Relaxed structures: Si0.375Ge0.625/Si0.75Ge0.25 on Si0.25Ge0.75(001)

Each layer is strained to the substrate's lattice, and an alloy is one quasirandom cell.

A superlattice of the two layers (Ge39Si57), relaxed in r2SCAN:
96
Lattice="7.9139 0 0 0 7.9139 0 0 0 32.7812" pbc="T T T"
Si 3.955 3.956 0.626
Si 3.971 0.001 0.663
Si 0.004 3.987 0.658
Si 7.903 7.883 0.694
Si 5.93 0.012 2.016
Ge 5.929 3.943 2.011
Ge 1.988 3.99 2.018
Ge 1.988 7.882 2.045
Ge 1.977 1.989 3.419
Si 5.937 1.954 3.373
Si 2.01 5.926 3.444
Ge 5.906 5.961 3.419
Ge 3.995 1.981 4.783
Ge 7.875 1.981 4.796
Ge 0.025 5.932 4.806
Si 3.936 5.932 4.803
Ge 0.005 0.004 6.224
Ge 3.986 3.978 6.204
Ge 7.886 3.953 6.243
Ge 3.952 7.893 6.183
Ge 1.993 0.03 7.641
Ge 1.992 3.929 7.64
Si 5.922 3.963 7.616
Ge 5.921 7.905 7.615
Si 2.01 1.977 9.04
Ge 5.903 2.007 9.008
Ge 2.005 5.939 9.047
Ge 5.905 5.905 9.015
Ge 0.022 1.981 10.407
Si 3.937 1.981 10.407
Si 3.97 5.933 10.429
Ge 7.897 5.934 10.433
Si 3.987 0.004 11.742
Si 3.954 3.953 11.737
Si 7.884 0.002 11.79
Si 0.003 3.956 11.784
Si 5.924 0.028 13.125
Ge 5.924 3.926 13.127
Ge 1.989 3.988 13.133
Ge 1.99 7.881 13.107
Ge 1.983 1.966 14.505
Si 5.929 1.951 14.504
Si 2.005 5.946 14.531
Ge 5.907 5.963 14.511
Ge 3.977 1.967 15.907
Ge 7.891 1.965 15.902
Ge 0.025 5.948 15.905
Si 3.932 5.945 15.897
Si 3.93 3.986 17.232
Si 0.001 0.001 17.301
Si 0.023 3.955 17.258
Si 3.952 7.883 17.265
Si 5.919 0.006 18.6
Ge 5.925 3.949 18.583
Si 1.985 3.96 18.598
Si 1.991 7.91 18.611
Si 2.013 1.979 19.924
Si 5.897 1.959 19.937
Si 1.982 5.935 19.952
Ge 5.929 5.956 19.996
Ge -0.001 1.97 21.26
Si 3.954 1.997 21.294
Si 0.035 5.941 21.308
Si 3.919 5.917 21.33
Ge 3.952 0.009 22.681
Si 3.931 3.949 22.652
Ge 0.026 3.971 22.67
Ge 0.004 7.897 22.7
Si 2.008 3.93 24.031
Ge 5.905 3.96 24.049
Si 1.983 0.027 24.055
Si 5.931 7.912 24.073
Si 1.983 1.979 25.383
Si 5.932 1.959 25.411
Ge 1.988 5.935 25.39
Si 5.929 5.957 25.418
Si 0.012 1.978 26.721
Si 3.946 1.973 26.73
Si 7.898 5.938 26.75
Si 3.976 5.943 26.76
Si 0.006 0.01 28.071
Si 3.952 0.006 28.078
Si 0.026 3.95 28.055
Si 3.932 3.953 28.054
Si 5.935 0.032 29.39
Ge 5.934 3.925 29.395
Si 1.981 3.961 29.415
Si 1.98 7.911 29.412
Si 2.001 1.973 30.734
Si 5.916 1.951 30.766
Si 1.979 5.942 30.759
Ge 5.937 5.965 30.762
Ge 0.011 1.968 32.111
Si 3.949 1.969 32.095
Si 0.021 5.945 32.115
Si 3.938 5.945 32.111
